Relaxed structures: Pnma Ni2Si(101) on Pmmn TaNi3(100)

3 cells of Ni2Si(101) on 4 of TaNi3(100), with [1-1-1] along [001]; the film is strained by −0.5% and −4.0% in the plane and +3.1% along its normal. The learned potential PET-MAD placed the film on the substrate, for up to three pairs of terminations. DFT then relaxed up to 6 Å on each side of the interface, with the rest of the substrate held and the rest of the film rigid, and the same atoms of each slab alone.

The strained slab of Pnma Ni2Si(101) alone (72 Ni and 36 Si atoms), relaxed in r2SCAN+rVV10:
108
Lattice="-8.9857 0 0 -4.4928 -10.0858 0 0 0 25.6" pbc="T T F"
Si -6.075 -7.811 7.14
Si -4.578 -4.449 7.14
Si -3.081 -1.087 7.14
Ni -8.232 -8.855 7.349
Ni -6.735 -5.495 7.349
Ni -5.237 -2.132 7.349
Si -10.169 -10.007 7.554
Ni -10.554 -7.821 7.589
Si -8.672 -6.645 7.559
Ni -9.056 -4.459 7.588
Si -7.173 -3.285 7.554
Ni -7.558 -1.098 7.588
Ni -4.06 -8.716 7.728
Ni -2.563 -5.354 7.728
Ni -1.066 -1.992 7.728
Ni -6.282 -9.736 8.343
Ni -4.785 -6.374 8.343
Ni -3.287 -3.012 8.343
Ni -7.015 -7.393 9.195
Si -11.918 -7.211 9.201
Ni -5.519 -4.03 9.196
Si -10.42 -3.848 9.2
Ni -4.021 -0.668 9.196
Si -8.922 -0.488 9.2
Ni -11.447 -9.441 9.459
Ni -9.951 -6.078 9.461
Ni -8.451 -2.717 9.458
Ni -9.17 -8.445 9.652
Ni -7.674 -5.085 9.652
Ni -6.175 -1.723 9.652
Ni -4.808 -8.385 10.116
Ni -3.312 -5.022 10.116
Ni -1.813 -1.66 10.116
Si -7.156 -9.347 10.392
Si -5.658 -5.985 10.392
Si -4.161 -2.623 10.392
Si -10.06 -10.065 11.112
Si -8.563 -6.703 11.113
Si -7.065 -3.342 11.112
Ni -10.873 -7.682 11.273
Ni -9.375 -4.318 11.272
Ni -7.878 -0.957 11.272
Ni -6.524 -7.614 11.816
Ni -5.027 -4.252 11.816
Ni -3.529 -0.89 11.816
Ni -5.622 -10.039 11.864
Ni -4.124 -6.676 11.864
Ni -2.627 -3.315 11.864
Si -12.646 -8.903 12.062
Si -11.148 -5.541 12.061
Si -9.651 -2.179 12.062
Ni -8.752 -8.636 12.353
Ni -7.255 -5.274 12.353
Ni -5.757 -1.912 12.353
Ni -10.892 -9.694 13.254
Ni -9.394 -6.333 13.254
Ni -7.896 -2.971 13.254
Si -6.955 -9.44 13.574
Si -5.458 -6.078 13.574
Si -3.96 -2.716 13.574
Ni -5.019 -8.291 13.765
Ni -11.611 -7.352 13.756
Ni -3.522 -4.929 13.765
Ni -10.113 -3.99 13.756
Ni -2.024 -1.567 13.765
Ni -8.616 -0.628 13.756
Ni -7.285 -7.278 14.197
Ni -5.787 -3.916 14.197
Ni -4.289 -0.554 14.197
Si -9.579 -8.264 14.485
Si -8.082 -4.902 14.485
Si -6.584 -1.54 14.485
Si -12.396 -9.015 15.19
Si -10.899 -5.654 15.19
Si -9.401 -2.292 15.19
Ni -5.717 -9.994 15.495
Ni -4.22 -6.632 15.495
Ni -2.722 -3.27 15.495
Ni -10.363 -9.929 15.92
Ni -8.866 -6.567 15.92
Ni -7.368 -3.205 15.92
Ni -8.047 -8.95 15.99
Ni -6.55 -5.588 15.99
Ni -5.052 -2.226 15.99
Si -6.107 -7.802 16.262
Si -4.609 -4.44 16.262
Si -3.111 -1.078 16.262
Ni -11.05 -7.604 16.388
Ni -9.552 -4.242 16.388
Ni -8.055 -0.88 16.388
Ni -4.302 -8.614 17.275
Ni -2.804 -5.252 17.275
Ni -1.307 -1.89 17.275
Ni -6.538 -9.627 17.818
Ni -5.041 -6.265 17.818
Ni -3.543 -2.903 17.818
Si -9.347 -8.365 17.88
Ni -7.465 -7.19 17.909
Si -7.849 -5.003 17.88
Ni -5.968 -3.828 17.909
Si -6.351 -1.641 17.88
Ni -4.47 -0.466 17.909
Ni -11.3 -9.509 18.201
Ni -9.802 -6.147 18.201
Ni -8.305 -2.785 18.201
Si -11.981 -7.182 18.46
Si -10.483 -3.82 18.46
Si -8.985 -0.458 18.46

The interface (144 Ni, 36 Si and 24 Ta atoms), relaxed in r2SCAN+rVV10:
204
Lattice="-8.9857 0 0 -4.4928 -10.0858 0 0 0 38.4" pbc="T T F"
Ni -11.958 -8.786 7.606
Ni -7.466 -8.786 7.606
Ni -9.75 -7.564 7.597
Ni -5.258 -7.564 7.597
Ni -7.465 -6.34 7.604
Ni -2.973 -6.34 7.604
Ni -7.466 -3.743 7.606
Ni -2.973 -3.743 7.606
Ni -9.75 -2.521 7.597
Ni -5.258 -2.521 7.597
Ni -7.466 -1.297 7.604
Ni -2.973 -1.297 7.604
Ta -9.671 -10.084 7.666
Ta -5.178 -10.084 7.666
Ta -9.671 -5.042 7.666
Ta -5.178 -5.042 7.666
Ni -10.515 -8.83 9.673
Ni -6.022 -8.83 9.673
Ta -8.311 -7.563 9.655
Ta -3.818 -7.563 9.655
Ni -10.515 -6.299 9.672
Ni -6.023 -6.299 9.672
Ni -8.197 -5.042 9.665
Ni -3.704 -5.042 9.665
Ni -10.515 -3.787 9.673
Ni -6.022 -3.787 9.673
Ta -8.311 -2.52 9.655
Ta -3.818 -2.52 9.655
Ni -6.023 -1.256 9.672
Ni -1.53 -1.256 9.672
Ni -8.197 0.001 9.665
Ni -3.704 0.001 9.665
Ta -9.665 -10.085 11.769
Ta -5.172 -10.085 11.769
Ni -11.944 -8.829 11.76
Ni -7.451 -8.829 11.76
Ni -9.798 -7.564 11.764
Ni -5.305 -7.564 11.764
Ni -7.451 -6.3 11.76
Ni -2.958 -6.3 11.76
Ta -9.665 -5.042 11.769
Ta -5.172 -5.042 11.769
Ni -7.451 -3.786 11.76
Ni -2.958 -3.786 11.76
Ni -9.798 -2.521 11.764
Ni -5.305 -2.521 11.764
Ni -7.451 -1.257 11.76
Ni -2.958 -1.257 11.76
Ni -10.526 -6.311 13.85
Ni -8.157 -5.043 13.848
Ni -8.173 -10.084 13.871
Ni -10.516 -8.827 13.863
Ni -6.029 -8.817 13.866
Ta -8.307 -7.565 13.862
Ta -3.817 -7.567 13.874
Ni -6.026 -6.312 13.862
Ni -3.678 -5.047 13.856
Ni -10.527 -3.769 13.854
Ni -6.033 -3.77 13.868
Ta -8.31 -2.517 13.861
Ta -3.821 -2.517 13.864
Ni -6.017 -1.262 13.866
Ni -1.534 -1.263 13.863
Ni -8.163 0 13.861
Ta -5.149 -10.084 15.942
Ni -9.796 -7.577 15.948
Ta -9.661 -5.056 15.904
Ta -5.179 -5.051 15.942
Ni -2.976 -3.8 15.93
Ni -7.405 -1.276 15.949
Ta -9.637 -10.082 15.979
Ni -11.904 -8.826 15.96
Ni -7.425 -8.838 15.977
Ni -5.293 -7.563 15.997
Ni -7.439 -6.286 15.961
Ni -2.963 -6.295 15.969
Ni -7.477 -3.782 15.967
Ni -9.779 -2.531 15.969
Ni -5.291 -2.514 15.982
Ni -2.946 -1.261 15.962
Ta -8.297 -7.577 17.949
Ni -8.107 -0.055 17.918
Ta -3.766 -7.583 18.037
Ni -10.473 -6.319 18.015
Ni -10.578 -3.861 17.959
Ni -6.062 -3.816 17.995
Ta -3.746 -2.55 18.02
Ni -1.465 -1.239 17.997
Ni -5.962 -8.86 18.121
Ni -6.037 -6.296 18.119
Ni -8.246 -4.992 18.088
Ni -3.786 -5.044 18.062
Ta -8.28 -2.476 18.07
Ni -5.952 -1.227 18.14
Ni -3.623 -0.027 18.113
Ni -10.506 -8.847 18.192
Ni -4.381 -9.425 19.933
Si -9.884 -4.911 19.911
Si -9.143 -9.336 19.975
Ni -2.807 -6.079 20.006
Si -7.476 -5.968 20.014
Ni -1.206 -2.693 19.969
Si -6.082 -2.601 19.965
Ni -4.979 -7.133 20.245
Ni -5.615 -4.779 20.175
Ni -3.312 -3.768 20.205
Ni -2.008 -0.42 20.174
Ni -7.251 -8.152 20.252
Ni -4.262 -1.397 20.258
Ni -9.567 -7.165 20.432
Ni -7.957 -3.732 20.494
Ni -6.591 -0.389 20.485
Si -11.707 -8.176 20.67
Si -8.729 -1.366 20.819
Si -5.686 -8.836 21.716
Si -4.149 -5.468 21.727
Si -2.653 -2.119 21.691
Ni -7.948 -9.821 22.016
Ni -6.458 -6.442 22.036
Ni -4.935 -3.134 21.976
Ni -8.804 -5.421 22.095
Ni -12.634 -9.725 22.342
Ni -10.239 -8.831 22.275
Ni -7.212 -2.089 22.307
Ni -11.124 -6.442 22.364
Ni -9.593 -3.009 22.358
Si -8.353 -7.614 22.489
Si -5.312 -0.937 22.545
Si -6.842 -4.293 22.553
Ni -1.383 -0.668 22.939
Ni -4.401 -7.393 22.969
Ni -2.855 -4.045 22.951
Ni -6.609 -8.412 23.796
Ni -5.081 -5.065 23.809
Ni -3.562 -1.713 23.787
Si -11.579 -8.203 24.031
Si -10.035 -4.869 23.965
Si -8.589 -1.478 24.041
Ni -8.796 -9.466 24.342
Ni -9.653 -7.063 24.272
Ni -7.327 -6.069 24.308
Ni -8.159 -3.674 24.289
Ni -5.775 -2.73 24.344
Ni -6.671 -0.323 24.274
Ni -4.458 -9.386 24.728
Ni -2.933 -6.019 24.731
Ni -1.447 -2.693 24.73
Si -5.292 -6.991 25.03
Si -3.751 -3.646 25.011
Si -2.267 -0.279 25.013
Si -8.152 -7.717 25.805
Si -6.654 -4.355 25.805
Si -5.156 -0.993 25.805
Ni -10.414 -8.724 26.058
Ni -8.917 -5.363 26.058
Ni -7.419 -2.001 26.058
Ni -6.084 -8.654 26.437
Ni -4.586 -5.292 26.437
Ni -3.088 -1.93 26.437
Ni -3.72 -7.703 26.505
Ni -2.223 -4.341 26.505
Ni -0.725 -0.98 26.505
Si -12.264 -9.914 26.694
Si -10.766 -6.552 26.694
Si -9.269 -3.19 26.694
Ni -8.303 -9.67 27.009
Ni -6.805 -6.308 27.009
Ni -5.307 -2.946 27.009
Ni -9.026 -7.327 27.877
Ni -7.529 -3.966 27.877
Ni -6.031 -0.604 27.877
Si -5.042 -7.099 28.287
Si -3.545 -3.737 28.287
Si -2.047 -0.375 28.287
Ni -4.607 -9.31 28.439
Ni -11.238 -8.352 28.43
Ni -3.109 -5.948 28.439
Ni -9.741 -4.99 28.43
Ni -1.612 -2.586 28.439
Ni -8.243 -1.628 28.43
Ni -6.939 -8.267 28.701
Ni -5.441 -4.905 28.701
Ni -3.943 -1.543 28.701
Si -9.192 -9.268 29.14
Si -7.694 -5.907 29.14
Si -6.197 -2.545 29.14
Si -12.128 -9.968 30.098
Si -10.63 -6.606 30.098
Si -9.133 -3.244 30.098
Ni -3.792 -7.658 30.246
Ni -2.294 -4.296 30.246
Ni -0.797 -0.934 30.246
Ni -7.554 -10.005 30.488
Ni -8.388 -7.611 30.522
Ni -6.056 -6.643 30.488
Ni -6.89 -4.249 30.522
Ni -4.559 -3.281 30.488
Ni -5.393 -0.887 30.522
Si -5.698 -8.82 30.691
Si -4.2 -5.458 30.691
Si -2.703 -2.096 30.691
Ni -10.52 -8.672 30.882
Ni -9.022 -5.31 30.882
Ni -7.524 -1.948 30.882

The strained slab of Pnma Ni2Si(101) alone (72 Ni and 36 Si atoms), relaxed in r2SCAN+rVV10:
108
Lattice="-8.9857 0 0 -4.4928 -10.0858 0 0 0 24" pbc="T T F"
Ni -4.294 -9.444 6.491
Ni -2.795 -6.082 6.491
Ni -1.297 -2.719 6.492
Si -9.095 -9.307 6.642
Si -7.599 -5.944 6.643
Si -6.105 -2.581 6.644
Ni -7.245 -8.117 6.865
Ni -4.92 -7.147 6.854
Ni -5.748 -4.755 6.865
Ni -3.421 -3.786 6.855
Ni -4.251 -1.396 6.865
Ni -1.926 -0.423 6.853
Ni -9.491 -7.115 7.143
Ni -7.994 -3.753 7.143
Ni -6.495 -0.389 7.143
Si -11.647 -8.159 7.197
Si -10.147 -4.798 7.193
Si -8.648 -1.437 7.192
Si -5.614 -8.853 8.238
Si -4.117 -5.49 8.238
Si -2.619 -2.128 8.238
Ni -7.905 -9.837 8.633
Ni -6.407 -6.474 8.633
Ni -4.91 -3.113 8.633
Ni -12.572 -9.761 8.922
Ni -10.217 -8.804 8.896
Ni -11.074 -6.398 8.922
Ni -8.72 -5.442 8.896
Ni -9.577 -3.036 8.922
Ni -7.222 -2.08 8.896
Si -8.279 -7.654 9.128
Si -6.782 -4.292 9.129
Si -5.284 -0.93 9.128
Ni -4.325 -7.415 9.529
Ni -2.828 -4.052 9.53
Ni -1.331 -0.69 9.531
Ni -6.519 -8.447 10.369
Ni -5.021 -5.085 10.369
Ni -3.524 -1.723 10.37
Si -11.539 -8.214 10.638
Si -10.042 -4.852 10.638
Si -8.544 -1.49 10.638
Ni -8.735 -9.47 10.944
Ni -9.61 -7.061 10.873
Ni -7.238 -6.109 10.944
Ni -8.113 -3.699 10.873
Ni -5.74 -2.747 10.944
Ni -6.615 -0.337 10.873
Ni -4.398 -9.406 11.324
Ni -2.901 -6.044 11.324
Ni -1.403 -2.682 11.324
Si -5.207 -7.021 11.6
Si -3.709 -3.659 11.601
Si -2.212 -0.297 11.601
Si -8.095 -7.735 12.398
Si -6.597 -4.373 12.398
Si -5.1 -1.011 12.398
Ni -10.358 -8.742 12.652
Ni -8.86 -5.38 12.652
Ni -7.362 -2.018 12.652
Ni -6.027 -8.672 13.031
Ni -4.529 -5.31 13.031
Ni -3.032 -1.948 13.031
Ni -3.663 -7.721 13.098
Ni -2.166 -4.359 13.098
Ni -0.668 -0.998 13.098
Si -12.207 -9.932 13.288
Si -10.71 -6.57 13.288
Si -9.212 -3.208 13.288
Ni -8.246 -9.688 13.603
Ni -6.748 -6.326 13.603
Ni -5.251 -2.964 13.603
Ni -8.97 -7.345 14.471
Ni -7.472 -3.983 14.471
Ni -5.974 -0.621 14.471
Si -4.985 -7.117 14.881
Si -3.488 -3.755 14.881
Si -1.99 -0.393 14.881
Ni -4.55 -9.328 15.033
Ni -11.182 -8.37 15.024
Ni -3.052 -5.966 15.033
Ni -9.684 -5.008 15.024
Ni -1.555 -2.604 15.033
Ni -8.186 -1.646 15.024
Ni -6.882 -8.285 15.295
Ni -5.384 -4.923 15.295
Ni -3.887 -1.561 15.295
Si -9.135 -9.286 15.733
Si -7.638 -5.925 15.733
Si -6.14 -2.563 15.733
Si -12.071 -9.986 16.692
Si -10.573 -6.624 16.692
Si -9.076 -3.262 16.692
Ni -3.735 -7.676 16.84
Ni -2.238 -4.314 16.84
Ni -0.74 -0.952 16.84
Ni -7.497 -10.023 17.082
Ni -8.331 -7.629 17.116
Ni -5.999 -6.661 17.082
Ni -6.834 -4.267 17.116
Ni -4.502 -3.299 17.082
Ni -5.336 -0.905 17.116
Si -5.641 -8.838 17.284
Si -4.144 -5.476 17.284
Si -2.646 -2.114 17.284
Ni -10.463 -8.69 17.475
Ni -8.965 -5.328 17.475
Ni -7.468 -1.966 17.475

The interface (144 Ni, 36 Si and 24 Ta atoms), relaxed in r2SCAN+rVV10:
204
Lattice="-8.9857 0 0 -4.4928 -10.0858 0 0 0 38.4" pbc="T T F"
Ni -11.958 -8.786 7.311
Ni -7.466 -8.786 7.311
Ni -9.75 -7.564 7.301
Ni -5.258 -7.564 7.301
Ni -7.465 -6.34 7.309
Ni -2.973 -6.34 7.309
Ni -7.466 -3.743 7.311
Ni -2.973 -3.743 7.311
Ni -9.75 -2.521 7.301
Ni -5.258 -2.521 7.301
Ni -7.466 -1.297 7.309
Ni -2.973 -1.297 7.309
Ta -9.671 -10.084 7.37
Ta -5.178 -10.084 7.37
Ta -9.671 -5.042 7.37
Ta -5.178 -5.042 7.37
Ni -10.515 -8.83 9.378
Ni -6.022 -8.83 9.378
Ta -8.311 -7.563 9.36
Ta -3.818 -7.563 9.36
Ni -10.515 -6.299 9.377
Ni -6.023 -6.299 9.377
Ni -8.197 -5.042 9.369
Ni -3.704 -5.042 9.369
Ni -10.515 -3.787 9.378
Ni -6.022 -3.787 9.378
Ta -8.311 -2.52 9.36
Ta -3.818 -2.52 9.36
Ni -6.023 -1.256 9.377
Ni -1.53 -1.256 9.377
Ni -8.197 0.001 9.369
Ni -3.704 0.001 9.369
Ta -9.665 -10.085 11.473
Ta -5.172 -10.085 11.473
Ni -11.944 -8.829 11.465
Ni -7.451 -8.829 11.465
Ni -9.798 -7.564 11.469
Ni -5.305 -7.564 11.469
Ni -7.451 -6.3 11.464
Ni -2.958 -6.3 11.464
Ta -9.665 -5.042 11.473
Ta -5.172 -5.042 11.473
Ni -7.451 -3.786 11.465
Ni -2.958 -3.786 11.465
Ni -9.798 -2.521 11.469
Ni -5.305 -2.521 11.469
Ni -7.451 -1.257 11.464
Ni -2.958 -1.257 11.464
Ni -10.512 -6.311 13.549
Ni -8.155 -5.043 13.55
Ni -12.664 -10.084 13.563
Ni -10.517 -8.819 13.564
Ni -6.03 -8.819 13.559
Ta -8.299 -7.563 13.566
Ta -3.815 -7.562 13.551
Ni -6.024 -6.295 13.57
Ni -3.665 -5.03 13.562
Ni -10.518 -3.769 13.575
Ni -6.007 -3.775 13.574
Ta -8.294 -2.521 13.569
Ta -3.811 -2.518 13.591
Ni -6.017 -1.268 13.565
Ni -1.526 -1.266 13.578
Ni -3.661 -0.006 13.566
Ni -11.932 -8.828 15.649
Ni -5.331 -7.566 15.629
Ni -2.942 -6.281 15.616
Ta -9.635 -5.03 15.617
Ni -7.385 -3.827 15.647
Ta -5.151 -0.008 15.647
Ta -5.175 -10.083 15.657
Ni -7.447 -8.843 15.675
Ni -9.758 -7.574 15.652
Ni -7.442 -6.322 15.693
Ta -5.117 -5.057 15.668
Ni -2.934 -3.767 15.734
Ni -9.736 -2.503 15.678
Ni -5.268 -2.523 15.718
Ni -2.927 -1.279 15.71
Ni -7.413 -1.226 15.651
Ta -3.869 -7.518 17.605
Ni -10.519 -6.297 17.607
Ni -10.501 -8.844 17.735
Ni -8.173 -5.06 17.72
Ni -10.364 -3.739 17.733
Ta -8.04 -2.551 17.651
Ni -3.651 -0.003 17.742
Ni -12.734 -10.051 17.764
Ni -6.037 -8.836 17.765
Ta -8.307 -7.613 17.77
Ni -5.897 -3.895 17.762
Ta -3.79 -2.483 17.811
Ni -5.911 -1.226 17.818
Ni -6.069 -6.323 17.861
Ni -3.601 -5.022 17.875
Ni -1.485 -1.24 17.866
Si -10.637 -5.098 19.509
Si -11.841 -8.683 19.633
Si -9.297 -1.683 19.75
Ni -9.33 -9.753 19.8
Ni -10.136 -7.292 19.787
Ni -8.754 -3.869 19.766
Ni -7.254 -0.765 19.823
Ni -5.022 -9.525 19.907
Si -5.724 -7.322 19.942
Ni -7.715 -6.301 19.865
Si -4.351 -4.166 19.922
Ni -6.282 -2.996 19.908
Ni -2.263 -2.86 19.919
Si -2.704 -0.5 19.873
Ni -3.531 -6.394 19.981
Si -8.589 -8.011 21.162
Si -7.186 -4.58 21.249
Si -5.627 -1.289 21.25
Ni -9.442 -5.599 21.481
Ni -10.88 -9.041 21.587
Ni -7.979 -2.304 21.583
Ni -6.597 -8.874 21.706
Ni -4.241 -7.958 21.72
Ni -5.175 -5.542 21.709
Ni -2.798 -4.622 21.662
Ni -1.341 -1.192 21.738
Ni -3.65 -2.214 21.778
Si -11.292 -6.819 22.024
Si -9.889 -3.43 22.005
Si -8.343 -0.084 21.984
Ni -8.795 -9.929 22.412
Ni -7.373 -6.548 22.442
Ni -5.879 -3.2 22.49
Ni -9.562 -7.587 23.276
Ni -8.135 -4.216 23.319
Ni -6.617 -0.861 23.311
Si -5.578 -7.357 23.475
Si -4.077 -4.022 23.479
Si -2.593 -0.636 23.568
Ni -5.169 -9.551 23.727
Ni -3.684 -6.207 23.722
Ni -11.794 -8.602 23.831
Ni -10.334 -5.252 23.799
Ni -2.199 -2.841 23.752
Ni -8.849 -1.869 23.819
Ni -7.437 -8.531 24.182
Ni -5.957 -5.179 24.19
Ni -4.473 -1.828 24.189
Si -9.76 -9.524 24.473
Si -8.295 -6.155 24.507
Si -6.82 -2.788 24.523
Si -11.153 -6.888 25.268
Si -9.656 -3.526 25.268
Si -8.158 -0.164 25.268
Ni -4.447 -7.864 25.533
Ni -2.949 -4.502 25.533
Ni -1.451 -1.14 25.533
Ni -9.102 -7.814 25.926
Ni -7.605 -4.452 25.926
Ni -6.107 -1.091 25.926
Ni -6.744 -6.856 25.979
Ni -5.246 -3.494 25.979
Ni -3.749 -0.132 25.979
Si -6.293 -9.065 26.159
Si -4.796 -5.703 26.159
Si -3.298 -2.341 26.159
Ni -11.327 -8.828 26.518
Ni -9.829 -5.466 26.518
Ni -8.332 -2.104 26.518
Ni -4.53 -9.858 27.354
Ni -3.033 -6.496 27.354
Ni -1.535 -3.134 27.354
Si -9.555 -9.62 27.764
Si -8.057 -6.258 27.764
Si -6.559 -2.896 27.764
Ni -7.613 -8.473 27.938
Ni -5.258 -7.515 27.856
Ni -6.115 -5.111 27.938
Ni -3.76 -4.153 27.856
Ni -4.618 -1.749 27.938
Ni -2.263 -0.791 27.856
Ni -9.937 -7.434 28.237
Ni -8.439 -4.072 28.237
Ni -6.942 -0.71 28.237
Si -12.227 -8.419 28.683
Si -10.73 -5.057 28.683
Si -9.232 -1.695 28.683
Si -5.893 -9.245 29.284
Si -4.396 -5.884 29.284
Si -2.898 -2.522 29.284
Ni -6.797 -6.823 29.719
Ni -5.299 -3.461 29.719
Ni -3.801 -0.099 29.719
Ni -10.569 -9.163 29.979
Ni -9.071 -5.801 29.979
Ni -7.574 -2.439 29.979
Ni -11.39 -6.777 30.084
Ni -9.893 -3.415 30.084
Ni -8.395 -0.053 30.084
Si -8.726 -7.972 30.265
Si -7.229 -4.61 30.265
Si -5.731 -1.248 30.265
Ni -4.638 -7.792 30.479
Ni -3.14 -4.43 30.479
Ni -1.643 -1.068 30.479
Ni -6.845 -8.817 31.176
Ni -5.347 -5.456 31.176
Ni -3.849 -2.094 31.176

The strained slab of Pnma Ni2Si(101) alone (72 Ni and 36 Si atoms), relaxed in r2SCAN+rVV10:
108
Lattice="-8.9857 0 0 -4.4928 -10.0858 0 0 0 25.6" pbc="T T F"
Si -12.178 -8.423 6.967
Si -10.683 -5.06 6.967
Si -9.184 -1.699 6.967
Ni -9.297 -9.711 7.189
Ni -10.298 -7.246 7.175
Ni -7.798 -6.349 7.189
Ni -8.801 -3.885 7.175
Ni -6.301 -2.989 7.189
Ni -7.303 -0.523 7.175
Ni -5.087 -9.593 7.471
Ni -3.589 -6.232 7.471
Ni -2.092 -2.868 7.471
Si -5.801 -7.256 7.637
Si -4.302 -3.894 7.636
Si -2.807 -0.531 7.638
Si -8.595 -8.01 8.482
Si -7.099 -4.648 8.483
Si -5.6 -1.286 8.482
Ni -10.893 -8.995 8.884
Ni -9.396 -5.632 8.884
Ni -7.898 -2.271 8.884
Ni -6.595 -8.91 9.232
Ni -4.228 -7.96 9.204
Ni -5.098 -5.548 9.231
Ni -2.73 -4.598 9.205
Ni -3.6 -2.187 9.232
Ni -1.233 -1.236 9.204
Si -11.267 -6.814 9.418
Si -9.769 -3.451 9.418
Si -8.271 -0.09 9.418
Ni -8.807 -9.935 9.799
Ni -7.309 -6.573 9.8
Ni -5.812 -3.211 9.8
Ni -9.492 -7.614 10.631
Ni -7.995 -4.252 10.632
Ni -6.497 -0.89 10.631
Si -5.544 -7.368 10.952
Si -4.046 -4.006 10.952
Si -2.548 -0.644 10.952
Ni -5.097 -9.582 11.175
Ni -11.71 -8.638 11.218
Ni -3.599 -6.22 11.175
Ni -10.213 -5.276 11.218
Ni -2.102 -2.859 11.176
Ni -8.715 -1.914 11.218
Ni -7.382 -8.565 11.617
Ni -5.885 -5.203 11.617
Ni -4.387 -1.841 11.617
Si -9.689 -9.546 11.886
Si -8.191 -6.184 11.886
Si -6.694 -2.821 11.886
Si -11.048 -6.915 12.673
Si -9.55 -3.553 12.673
Si -8.053 -0.191 12.673
Ni -4.341 -7.891 12.938
Ni -2.844 -4.529 12.938
Ni -1.346 -1.168 12.938
Ni -8.997 -7.842 13.332
Ni -7.499 -4.48 13.332
Ni -6.002 -1.118 13.332
Ni -6.638 -6.884 13.384
Ni -5.141 -3.522 13.384
Ni -3.643 -0.16 13.384
Si -6.188 -9.092 13.564
Si -4.69 -5.73 13.564
Si -3.193 -2.368 13.564
Ni -11.222 -8.856 13.923
Ni -9.724 -5.494 13.923
Ni -8.226 -2.132 13.923
Ni -4.425 -9.885 14.759
Ni -2.927 -6.523 14.759
Ni -1.429 -3.161 14.759
Si -9.449 -9.648 15.169
Si -7.952 -6.286 15.169
Si -6.454 -2.924 15.169
Ni -7.508 -8.5 15.343
Ni -5.152 -7.542 15.261
Ni -6.01 -5.138 15.343
Ni -3.655 -4.18 15.261
Ni -4.513 -1.776 15.343
Ni -2.157 -0.818 15.261
Ni -9.831 -7.461 15.642
Ni -8.334 -4.099 15.642
Ni -6.836 -0.737 15.642
Si -12.122 -8.446 16.088
Si -10.624 -5.084 16.088
Si -9.127 -1.722 16.088
Si -5.788 -9.273 16.689
Si -4.29 -5.911 16.689
Si -2.792 -2.549 16.689
Ni -6.691 -6.85 17.124
Ni -5.194 -3.488 17.124
Ni -3.696 -0.126 17.124
Ni -10.464 -9.19 17.384
Ni -8.966 -5.828 17.384
Ni -7.468 -2.467 17.384
Ni -11.285 -6.805 17.489
Ni -9.787 -3.443 17.489
Ni -8.29 -0.081 17.489
Si -8.621 -7.999 17.671
Si -7.123 -4.638 17.671
Si -5.626 -1.276 17.671
Ni -4.533 -7.819 17.884
Ni -3.035 -4.457 17.884
Ni -1.537 -1.095 17.884
Ni -6.739 -8.845 18.581
Ni -5.242 -5.483 18.581
Ni -3.744 -2.121 18.581
